Relaxed structures from a DFT study of an O dangling bond (backed by two Hf) near the interface of amorphous HfO2 on monolayer WS2

They can include metastable forms and reference structures, such as a clean host or a free molecule. Learned potentials proposed many of the starting structures, and made any amorphous part.

A periodic cell (H15Hf92O192S64W32, net moment 1 μB), relaxed in HSE06+D3(BJ):
395
Lattice="12.6809 10.9819 0 -12.6808 10.9819 0 0 0 19.6542" pbc="T T T"
S 1.388 1.386 1.543
S -3.365 4.118 1.524
S -0.187 4.121 1.531
S -4.973 6.878 1.513
S -1.779 6.864 1.5
S 1.397 6.872 1.529
S 7.717 6.874 1.536
S -9.703 9.636 1.538
S -3.372 9.643 1.532
S -0.182 9.632 1.503
S 2.982 9.634 1.538
S 9.312 9.632 1.544
S -4.973 12.375 1.529
S -1.781 12.379 1.548
S 1.386 12.369 1.542
S 4.54 12.371 1.547
S 7.707 12.365 1.523
S 10.902 12.371 1.544
S -6.554 15.115 1.546
S -3.364 15.11 1.546
S -0.192 15.107 1.542
S 6.122 15.111 1.531
S -1.78 17.845 1.521
S 1.39 17.854 1.533
S -0.185 20.61 1.511
S 2.968 4.128 1.567
S 4.54 6.891 1.572
S -6.555 9.636 1.551
S 6.13 9.627 1.557
S -8.14 12.376 1.552
S 2.962 15.109 1.562
S 4.533 17.875 1.56
W -1.769 8.701 3.042
W -0.197 0.46 3.085
W -1.782 3.224 3.086
W 1.381 3.211 3.107
W -6.546 5.964 3.08
W -3.379 5.962 3.052
W -0.196 5.959 3.069
W 2.966 5.963 3.107
W 6.138 5.965 3.098
W -8.13 8.716 3.102
W -4.966 8.703 3.069
W 1.388 8.705 3.07
W 4.551 8.716 3.109
W 7.716 8.703 3.084
W -0.198 11.443 3.083
W -9.72 11.456 3.104
W -6.55 11.459 3.097
W -3.384 11.463 3.077
W 2.96 11.456 3.102
W 6.13 11.457 3.095
W 9.297 11.462 3.076
W -8.128 14.2 3.11
W -4.962 14.204 3.083
W -1.781 14.207 3.1
W 1.381 14.193 3.108
W 4.552 14.198 3.1
W 7.717 14.201 3.067
W -3.369 16.949 3.083
W -0.196 16.944 3.084
W 2.966 16.944 3.101
W -1.765 19.679 3.061
W 1.39 19.687 3.073
S 1.363 1.373 4.644
S -3.379 4.144 4.619
S -0.205 4.148 4.637
S -4.952 6.878 4.617
S -1.8 6.875 4.59
S 1.375 6.882 4.636
S 7.73 6.882 4.639
S -9.722 9.617 4.646
S -6.532 9.622 4.647
S -3.36 9.598 4.58
S -0.196 9.6 4.603
S 2.954 9.619 4.646
S 9.323 9.603 4.589
S -4.963 12.376 4.638
S -1.803 12.359 4.632
S 1.362 12.353 4.642
S 7.716 12.381 4.631
S 10.876 12.366 4.626
S -6.534 15.119 4.646
S -3.375 15.123 4.64
S -0.199 15.128 4.647
S 6.148 15.12 4.631
S -1.78 17.865 4.631
S 1.386 17.864 4.639
S 4.561 17.859 4.644
S -0.189 20.584 4.612
S 2.97 4.133 4.663
S 4.557 6.88 4.655
S 6.146 9.627 4.655
S -8.132 12.368 4.658
S 4.549 12.37 4.653
S 2.974 15.115 4.658
H -3.638 10.108 6.695
H 9.077 10.099 6.698
H -1.422 7.442 6.965
H -3.698 3.426 7.159
O 11.848 10.694 7.246
O 2.475 13.006 7.24
H -3.683 14.396 7.171
O -0.812 10.658 7.279
O -10.212 13.041 7.252
O -0.655 2.591 7.361
O -0.557 7.522 7.375
O -3.552 10.787 7.368
O 9.116 10.79 7.364
O -0.64 13.558 7.362
O -0.257 18.546 7.401
H 6.27 5.433 7.458
H 6.278 16.421 7.456
O 1.569 4.769 7.638
O -5.973 6.3 7.569
O 6.702 6.294 7.568
Hf -1.974 12.18 7.567
Hf 10.678 12.208 7.558
O 1.573 15.736 7.629
O 3.613 6.614 7.661
O 3.616 17.606 7.653
O -8.388 9.817 7.823
O 4.288 9.792 7.843
O -7.375 14.869 7.819
O 5.303 14.87 7.814
O -3.762 13.798 7.928
O 8.915 13.805 7.913
O -10.789 9.816 7.982
O 1.887 9.773 7.973
Hf 3.57 4.726 8.304
Hf -9.598 11.528 8.339
Hf 3.076 11.495 8.334
O -7.525 12.087 8.278
O 5.151 12.074 8.272
Hf 3.57 15.718 8.298
O -1.725 15.975 8.342
Hf 1.012 2.865 8.361
O -1.704 5.015 8.364
Hf -0.047 9.292 8.423
Hf 1.035 13.83 8.354
Hf -0.059 20.346 8.418
O -5.139 8.984 8.505
O 7.54 8.978 8.507
Hf 0.076 5.829 8.586
Hf -9.449 8.249 8.612
Hf 3.231 8.22 8.649
Hf 0.044 16.773 8.56
Hf -6.111 13.585 8.681
Hf 6.56 13.58 8.676
Hf -6.722 10.223 8.861
Hf 5.959 10.216 8.862
O 1.255 18.508 9.023
O 1.269 7.521 9.081
O 1.018 1.12 9.318
Hf 7.178 7.047 9.273
Hf -5.503 7.054 9.277
O -5.202 11.663 9.27
O 7.478 11.661 9.265
O 1.036 12.09 9.316
O -1.998 8.842 9.426
Hf -3.6 10.059 9.425
Hf 9.084 10.056 9.415
O -1.99 19.825 9.406
O -3.606 6.433 9.462
O -2.235 11.701 9.461
O 10.447 11.705 9.452
O -3.605 17.403 9.462
O 2.94 3.207 9.613
Hf -3.093 4.41 9.635
O -7.414 8.101 9.576
O 5.275 8.078 9.589
O 2.942 14.19 9.601
O -5.222 15.369 9.588
Hf -3.102 15.38 9.636
O 7.463 15.367 9.585
O 0.538 4.263 9.906
O 0.535 15.233 9.897
O 3.697 5.536 10.193
O 3.696 16.512 10.189
O -9.529 11.175 10.342
O 3.152 11.158 10.34
O 0.426 9.707 10.376
O -0.503 17.524 10.444
O 0.432 20.695 10.384
O -0.502 6.55 10.471
O -6.744 13.524 10.549
O 5.934 13.52 10.543
O -1.595 3.198 10.609
O -1.597 14.175 10.608
O 3.006 19.251 10.724
O 3.041 8.283 10.772
O -6.905 10.569 10.795
O 5.775 10.564 10.794
O -4.248 8.543 10.876
O 8.443 8.541 10.869
Hf -2.483 18.33 10.946
Hf -2.481 7.354 10.959
O -4.143 13.63 11.045
O 8.537 13.626 11.044
O -6.228 6.22 11.09
O 6.474 6.218 11.102
Hf 0.865 7.945 11.197
Hf -11.52 11.514 11.212
Hf 1.16 11.506 11.21
Hf 0.846 18.923 11.187
Hf 4.6 6.974 11.316
O -3.822 10.929 11.335
O 8.863 10.926 11.327
Hf -2.39 12.548 11.347
Hf 10.29 12.55 11.341
Hf 4.581 17.973 11.292
O -2.436 5.347 11.398
Hf 7.089 12.047 11.444
Hf -5.594 12.051 11.45
O -2.432 16.326 11.397
Hf 2.947 3.989 11.484
Hf 2.948 14.967 11.476
Hf -5.848 15.142 11.587
Hf 6.829 15.141 11.579
Hf -0.496 15.651 11.647
Hf -0.497 4.676 11.655
Hf -8.649 10.22 11.885
Hf 4.029 10.193 11.877
O 1.506 5.409 11.988
O 1.501 16.388 11.976
O 1.789 2.303 12.122
O -1.055 8.262 12.147
O 1.791 13.28 12.117
O -1.057 19.237 12.136
O -0.649 0.771 12.216
O -0.648 11.751 12.219
O 4.884 4.242 12.32
O 4.88 15.203 12.317
O -7.503 8.603 12.502
O 5.208 8.597 12.508
O -10.606 10.246 12.506
O 2.065 10.237 12.505
Hf -4.418 9.303 12.786
Hf 8.264 9.299 12.78
O -3.409 7.404 13.014
O 1.514 7.879 13.05
O -3.408 18.383 13.012
O 1.509 18.866 13.032
O -4.5 4.686 13.056
O -8.126 11.644 13.055
O 4.546 11.616 13.062
O -5.817 13.418 13.068
O 6.859 13.413 13.063
O -4.496 15.67 13.064
O 3.753 17.516 13.136
O 3.762 6.539 13.164
O -5.558 10.873 13.198
O 7.129 10.872 13.193
O -2.875 12.685 13.325
O 9.805 12.683 13.32
O -0.376 3.589 13.389
O -0.373 14.571 13.385
O -2.727 9.836 13.547
O 9.954 9.833 13.542
O 2.787 4.028 13.709
O -0.489 6.159 13.677
O 2.782 15.011 13.703
O -0.486 17.142 13.674
Hf 1.787 6.073 14.007
Hf 1.784 17.055 13.994
Hf -1.627 7.951 14.077
Hf -1.628 18.932 14.073
Hf 1.325 2.604 14.164
O -6.657 5.957 14.209
O 6.027 5.966 14.224
Hf -1.498 11.35 14.161
Hf 11.181 11.351 14.156
Hf 1.325 13.583 14.16
Hf -7.67 7.736 14.344
Hf -4.137 14.015 14.308
Hf 8.54 14.011 14.302
Hf -4.625 6.297 14.419
Hf 5.025 7.752 14.354
O -5.508 8.32 14.402
O 7.186 8.323 14.413
Hf 1.608 9.449 14.401
Hf -4.62 17.281 14.426
Hf 1.609 20.434 14.395
Hf 4.642 4.484 14.473
Hf -6.771 11.895 14.469
Hf 5.905 11.884 14.461
Hf 4.641 15.455 14.46
O -0.425 20.576 14.545
O -0.427 9.593 14.557
O -10.973 11.526 14.687
O 1.704 11.523 14.687
O -9.117 9.106 14.851
O 3.561 9.101 14.859
Hf -1.111 4.792 15.195
O -2.677 6.191 15.155
O -7.885 13.499 15.164
O 4.795 13.492 15.158
Hf -1.106 15.775 15.194
O -2.672 17.175 15.156
O 0.944 4.562 15.343
O 0.949 15.547 15.339
O -0.236 1.766 15.366
O 1.357 7.537 15.393
O -0.236 12.751 15.367
O 1.359 18.521 15.381
O -2.49 3.285 15.473
O -4.859 4.547 15.533
O 3.439 5.837 15.498
O -2.486 14.269 15.476
O -4.855 15.531 15.541
O 3.452 16.836 15.476
O -5.15 12.787 15.561
O 7.53 12.783 15.556
O -6.971 10.322 15.69
O 5.713 10.309 15.683
O -2.49 11.53 15.834
O 10.192 11.528 15.832
O -2.727 8.718 15.902
O 9.968 8.716 15.901
O 2.268 2.596 16.129
O 2.269 13.576 16.124
O -7.439 7.817 16.372
O 5.242 7.815 16.386
O -0.69 6.535 16.455
O -4.831 6.954 16.498
O 7.856 6.957 16.508
O -0.683 17.514 16.454
Hf -5.617 8.914 16.597
Hf 7.064 8.914 16.606
O -7.387 15.505 16.623
O 5.291 15.503 16.613
O -11.026 9.675 16.653
O 1.653 9.674 16.661
Hf -11.39 11.708 16.733
Hf 1.289 11.707 16.733
Hf -8.784 9.513 16.861
Hf 3.893 9.509 16.869
Hf -1.45 2.093 17.054
Hf -2.497 7.125 17.136
Hf -1.45 13.075 17.057
Hf -8.442 13.444 17.123
Hf 4.24 13.441 17.117
Hf -2.489 18.107 17.138
O -0.845 4.081 17.177
O -4.599 10.526 17.186
O 8.085 10.524 17.186
O -0.841 15.063 17.176
Hf 1.231 3.986 17.312
Hf -5.474 5.083 17.349
Hf 0.837 7.726 17.266
O -9.335 11.52 17.321
O 3.345 11.519 17.32
Hf 1.234 14.967 17.308
Hf 0.843 18.708 17.257
Hf -2.414 10.19 17.375
Hf 10.272 10.189 17.373
O -0.605 11.117 17.43
O 12.078 11.117 17.43
Hf -5.469 16.067 17.357
Hf 3.808 5.988 17.47
Hf -4.927 12.546 17.53
Hf 7.755 12.545 17.523
Hf 3.809 16.972 17.456
O 3.066 7.914 17.826
O 3.068 18.898 17.815
O 1.641 5.922 17.872
O -6.871 12.566 17.945
O 5.81 12.559 17.938
O 1.649 16.904 17.861
O 0.558 2.216 18.029
O -1.052 8.465 17.954
O 0.56 13.198 18.029
O -1.041 19.445 17.953
O 3.254 4 18.067
O 3.257 14.982 18.058
O -3.511 5.671 18.248
O -7.032 9.447 18.16
O 5.646 9.466 18.163
O -2.932 12.263 18.212
O 9.75 12.265 18.209
O -4.849 14.429 18.16
O 7.826 14.427 18.155
O -3.682 8.526 18.291
O 9.014 8.529 18.297
O -3.503 16.654 18.253
O -7.012 6.092 18.535
O 5.672 6.087 18.546
H -6.845 10.315 18.537
H 5.827 10.343 18.522
H -3.141 4.885 18.657
H -3.134 15.87 18.665
H -6.855 6.87 19.074
H 5.829 6.853 19.102
H -3.785 8.388 19.233
H 8.923 8.398 19.241

A periodic cell (H15Hf92O192S64W32, charge -1), relaxed in HSE06+D3(BJ):
395
Lattice="12.6809 10.9819 0 -12.6808 10.9819 0 0 0 19.6542" pbc="T T T"
S 1.347 1.38 1.541
S -3.405 4.112 1.529
S -0.229 4.116 1.53
S -5.011 6.873 1.515
S -1.819 6.859 1.5
S 1.356 6.868 1.522
S 7.678 6.874 1.525
S -9.744 9.63 1.541
S -6.595 9.628 1.549
S -3.411 9.638 1.531
S -0.221 9.63 1.5
S 2.943 9.634 1.534
S 9.275 9.632 1.545
S -8.18 12.369 1.545
S -5.01 12.369 1.523
S -1.817 12.375 1.546
S 1.349 12.37 1.543
S 7.67 12.363 1.528
S 10.862 12.367 1.549
S -6.592 15.11 1.534
S -3.399 15.103 1.537
S -0.228 15.104 1.544
S 6.084 15.106 1.537
S -1.816 17.844 1.514
S 1.352 17.853 1.54
S -0.223 20.604 1.515
S 2.926 4.123 1.558
S 4.5 6.888 1.559
S 6.091 9.629 1.554
S 4.502 12.372 1.551
S 2.924 15.108 1.57
S 4.492 17.871 1.565
W -1.807 8.697 3.04
W -0.235 0.455 3.086
W -1.819 3.22 3.09
W 1.342 3.206 3.102
W -6.584 5.961 3.083
W -3.417 5.959 3.055
W -0.235 5.956 3.066
W 2.928 5.958 3.096
W 6.098 5.961 3.084
W -8.169 8.713 3.105
W -5.005 8.7 3.069
W 1.35 8.702 3.064
W 4.512 8.712 3.102
W 7.676 8.699 3.079
W -0.235 11.439 3.082
W -9.758 11.453 3.102
W -6.588 11.455 3.091
W -3.422 11.46 3.073
W 2.921 11.453 3.102
W 6.092 11.454 3.098
W 9.259 11.458 3.082
W -8.166 14.195 3.099
W -5 14.199 3.073
W -1.819 14.203 3.097
W 1.342 14.189 3.114
W 4.513 14.196 3.107
W 7.679 14.197 3.074
W -3.409 16.945 3.07
W -0.238 16.942 3.085
W 2.926 16.942 3.108
W -1.805 19.673 3.061
W 1.349 19.685 3.082
S 1.326 1.371 4.643
S -3.416 4.142 4.623
S -0.24 4.146 4.637
S -4.989 6.876 4.619
S -1.835 6.873 4.59
S 1.341 6.878 4.629
S 4.52 6.874 4.644
S 7.69 6.875 4.628
S -9.759 9.619 4.65
S -6.57 9.621 4.647
S -3.398 9.595 4.577
S -0.233 9.594 4.6
S 2.916 9.613 4.641
S 9.282 9.595 4.59
S 1.323 12.347 4.646
S -5.002 12.374 4.631
S -1.841 12.355 4.628
S 7.678 12.375 4.638
S 10.843 12.361 4.632
S -6.573 15.117 4.634
S -3.417 15.122 4.631
S -0.242 15.126 4.65
S 6.111 15.119 4.636
S -1.831 17.857 4.625
S 1.342 17.861 4.646
S 4.525 17.859 4.648
S -0.234 20.581 4.617
S 2.934 4.129 4.653
S 6.106 9.619 4.651
S -8.168 12.367 4.651
S 4.509 12.364 4.657
S 2.934 15.114 4.667
H -3.648 10.072 6.71
H 9.096 10.106 6.694
H -1.433 7.397 6.986
H -3.683 14.365 7.146
H -3.671 3.421 7.165
O -10.206 12.938 7.233
O 2.386 13.045 7.236
O -0.84 10.62 7.267
O 11.916 10.682 7.288
O -0.645 13.512 7.341
O -0.453 18.573 7.348
O -0.609 2.587 7.368
O -0.557 7.487 7.367
O -3.572 10.765 7.369
O 9.153 10.799 7.357
H 6.289 16.421 7.433
O -5.945 6.292 7.545
H -6.395 16.401 7.476
O 1.604 4.743 7.631
O 6.685 6.296 7.58
Hf -1.991 12.155 7.559
Hf 10.745 12.18 7.569
O 3.63 17.582 7.584
O 3.613 6.642 7.661
O 1.51 15.769 7.714
O 4.268 9.828 7.837
O -7.376 14.856 7.806
O 5.322 14.882 7.772
O -8.369 9.731 7.862
O -3.754 13.769 7.905
O 8.936 13.815 7.929
O -10.763 9.692 7.992
O 1.871 9.793 7.971
Hf 3.57 15.706 8.24
Hf 3.591 4.752 8.306
Hf -9.616 11.414 8.326
Hf 3.047 11.55 8.338
O -7.527 12.039 8.265
O 5.131 12.104 8.268
Hf 1.075 2.822 8.359
O -1.689 4.998 8.361
Hf -0.055 9.265 8.411
Hf 0.972 13.868 8.393
O -1.613 15.873 8.407
Hf 0.01 17.008 8.393
Hf -0.044 20.22 8.386
O -5.135 8.964 8.516
O 7.524 9.007 8.481
Hf 0.095 5.794 8.582
Hf 3.222 8.251 8.645
Hf -9.397 8.138 8.703
Hf -6.127 13.553 8.674
Hf 6.557 13.598 8.677
Hf -6.714 10.199 8.87
Hf 5.94 10.245 8.854
O 1.27 7.512 9.066
O 7.464 11.682 9.249
O 1.382 18.406 9.175
O 1.065 1.084 9.325
Hf -5.504 7.031 9.273
Hf 7.189 7.081 9.264
O -5.197 11.651 9.275
O 1.037 12.101 9.322
O -1.993 8.826 9.418
Hf -3.594 10.043 9.434
Hf 9.077 10.067 9.402
O -3.597 17.386 9.407
O -2.014 19.837 9.434
O -3.589 6.418 9.455
O -2.232 11.693 9.459
O 10.445 11.702 9.458
O 3.032 14.129 9.517
O 2.963 3.21 9.59
Hf -3.092 4.396 9.624
O -7.404 7.993 9.614
O 5.273 8.1 9.584
O -5.216 15.321 9.572
Hf -3.087 15.367 9.623
O 7.457 15.377 9.575
O 0.561 4.239 9.904
O 3.626 16.536 10.114
O 3.695 5.533 10.195
O 0.792 15.006 10.236
O -9.513 11.083 10.328
O 3.144 11.133 10.329
O 0.419 9.687 10.364
O -0.546 17.498 10.356
O 0.467 20.611 10.395
O -0.492 6.527 10.463
O -6.75 13.498 10.544
O 5.93 13.541 10.547
O -1.587 3.183 10.601
O -1.582 14.183 10.598
O 3.038 8.273 10.766
O 8.41 8.526 10.846
O -6.883 10.528 10.803
O 5.774 10.58 10.793
O -4.224 8.534 10.877
Hf -2.492 18.333 10.914
O 3.094 19.205 10.874
Hf -2.478 7.332 10.955
O 8.543 13.625 11.036
O -6.147 6.228 11.112
O 6.476 6.206 11.067
O -4.139 13.62 11.059
Hf 0.866 7.93 11.19
Hf -11.52 11.428 11.209
Hf 1.151 11.478 11.205
Hf 0.898 18.812 11.2
Hf 4.606 6.971 11.299
O -3.81 10.922 11.335
O 8.846 10.921 11.315
Hf 10.293 12.542 11.337
Hf -2.386 12.553 11.34
Hf 2.644 14.978 11.301
O -2.431 5.328 11.4
Hf 7.087 12.066 11.437
O -2.47 16.325 11.389
Hf 4.61 17.791 11.4
Hf 2.941 3.962 11.471
Hf -5.595 12.029 11.451
Hf -0.492 4.654 11.643
Hf -5.843 15.124 11.565
Hf 6.816 15.162 11.575
Hf -0.53 15.686 11.663
Hf -8.643 10.095 11.854
Hf 4.026 10.182 11.867
O 1.508 5.389 11.986
O 1.439 16.61 11.965
O 1.795 2.272 12.111
O -1.049 8.243 12.141
O 1.825 13.199 12.144
O -1.059 19.16 12.126
O -0.65 0.748 12.213
O -0.655 11.734 12.209
O 4.875 15.463 12.243
O -7.796 15.208 12.307
O -7.408 8.534 12.491
O 5.218 8.591 12.497
O 2.061 10.206 12.495
O -10.571 10.258 12.548
Hf -4.41 9.288 12.785
Hf 8.242 9.303 12.761
O -3.402 7.389 13.016
O 1.513 7.86 13.044
O -3.435 18.387 13.003
O -4.514 4.693 13.068
O 3.766 6.532 13.147
O -8.103 11.536 13.052
O 4.527 11.595 13.067
O -5.828 13.403 13.063
O 6.826 13.438 13.051
O -4.509 15.66 13.06
O 1.476 18.904 13.094
O -5.521 10.872 13.21
O 7.128 10.894 13.193
O -2.862 12.685 13.323
O 9.793 12.68 13.314
O 3.75 17.572 13.293
O -0.372 3.576 13.382
O -0.35 14.582 13.356
O -2.717 9.821 13.543
O 9.944 9.831 13.514
O 2.72 15.067 13.584
O 2.79 4.011 13.702
O -0.485 6.149 13.679
O -0.51 17.142 13.717
Hf 1.792 6.059 13.998
Hf 1.753 17.082 14.026
Hf 1.328 2.585 14.149
Hf -1.622 7.941 14.073
Hf 1.339 13.584 14.145
Hf -1.646 18.936 14.05
O 6.027 5.956 14.217
Hf -1.492 11.34 14.151
Hf 11.171 11.347 14.151
O -6.664 6.004 14.27
Hf 5.023 7.74 14.342
Hf -4.143 14.001 14.297
Hf 8.532 14.017 14.294
Hf -4.62 6.293 14.435
Hf -7.607 7.826 14.375
O -5.454 8.332 14.445
O 7.177 8.326 14.405
Hf 1.612 9.437 14.392
Hf 5.884 11.906 14.448
Hf 4.582 15.525 14.386
Hf -4.624 17.276 14.416
Hf 1.602 20.44 14.423
Hf 4.648 4.464 14.453
Hf -6.784 11.858 14.453
O -0.443 20.577 14.547
O -0.419 9.582 14.552
O -10.975 11.526 14.709
O 1.712 11.511 14.679
O 3.567 9.095 14.846
O -9.131 9.095 14.892
O -7.886 13.478 15.149
O 4.778 13.55 15.09
Hf -1.106 4.784 15.188
O -2.669 6.188 15.164
Hf -1.121 15.777 15.224
O -2.679 17.189 15.161
O 0.949 4.554 15.336
O -0.23 12.746 15.345
O 0.924 15.534 15.34
O -0.241 1.764 15.361
O 1.368 7.527 15.389
O 1.337 18.521 15.434
O -2.492 3.283 15.462
O -4.844 4.547 15.545
O 3.45 5.828 15.482
O 7.519 12.792 15.543
O -2.489 14.263 15.472
O -4.847 15.524 15.536
O -5.149 12.776 15.554
O 3.354 16.707 15.553
O -6.961 10.256 15.657
O 5.711 10.327 15.679
O -2.483 11.518 15.828
O 10.181 11.529 15.827
O -2.704 8.709 15.908
O 9.941 8.728 15.902
O 2.273 2.591 16.128
O 2.283 13.586 16.097
O -7.444 7.801 16.422
O 5.249 7.818 16.37
O -0.678 6.526 16.459
O -4.822 6.95 16.524
O 7.847 6.954 16.501
O -0.701 17.481 16.52
Hf -5.609 8.906 16.634
Hf 7.068 8.919 16.585
O -7.384 15.488 16.613
O 5.296 15.494 16.637
O -11.038 9.674 16.695
O 1.663 9.668 16.655
Hf -11.392 11.708 16.745
Hf 1.312 11.703 16.715
Hf -8.8 9.491 16.895
Hf 3.903 9.517 16.852
Hf -1.455 2.092 17.046
Hf -1.435 13.058 17.045
Hf -2.485 7.114 17.141
Hf -8.438 13.435 17.11
Hf 4.254 13.486 17.071
Hf -2.51 18.117 17.139
O -0.843 4.077 17.17
O -4.589 10.523 17.192
O 8.076 10.533 17.191
O -0.842 15.038 17.191
Hf 1.236 3.981 17.304
Hf 0.849 7.721 17.26
O -9.333 11.516 17.327
O 3.36 11.526 17.283
Hf 1.238 14.966 17.301
Hf -5.473 16.06 17.345
Hf 0.828 18.696 17.3
Hf -5.479 5.078 17.356
Hf -2.398 10.18 17.368
Hf 10.261 10.195 17.373
O -0.591 11.107 17.42
O 12.067 11.125 17.432
Hf 3.81 5.983 17.455
Hf -4.915 12.545 17.515
Hf 7.748 12.552 17.508
Hf 3.803 16.947 17.483
O 3.075 7.91 17.813
O 3.055 18.883 17.849
O 1.652 5.916 17.868
O -6.864 12.54 17.923
O 5.803 12.578 17.906
O 1.633 16.889 17.909
O 0.56 2.219 18.033
O -1.039 8.456 17.961
O 0.583 13.186 18.011
O -1.066 19.46 17.957
O 3.262 3.994 18.06
O 3.251 14.962 18.079
O -7.039 9.504 18.168
O 5.651 9.455 18.154
O -2.921 12.264 18.203
O 9.744 12.271 18.203
O -4.863 14.424 18.163
O 7.831 14.426 18.166
O -3.511 16.649 18.247
O -3.497 5.665 18.261
O -3.671 8.524 18.296
O 8.987 8.531 18.296
O 5.67 6.09 18.535
H 5.837 10.328 18.519
H -6.87 10.404 18.478
O -7.008 6.071 18.565
H -3.133 15.863 18.647
H -3.132 4.87 18.654
H 5.829 6.884 19.049
H -6.851 6.838 19.117
H -3.761 8.393 19.24
H 8.885 8.407 19.24
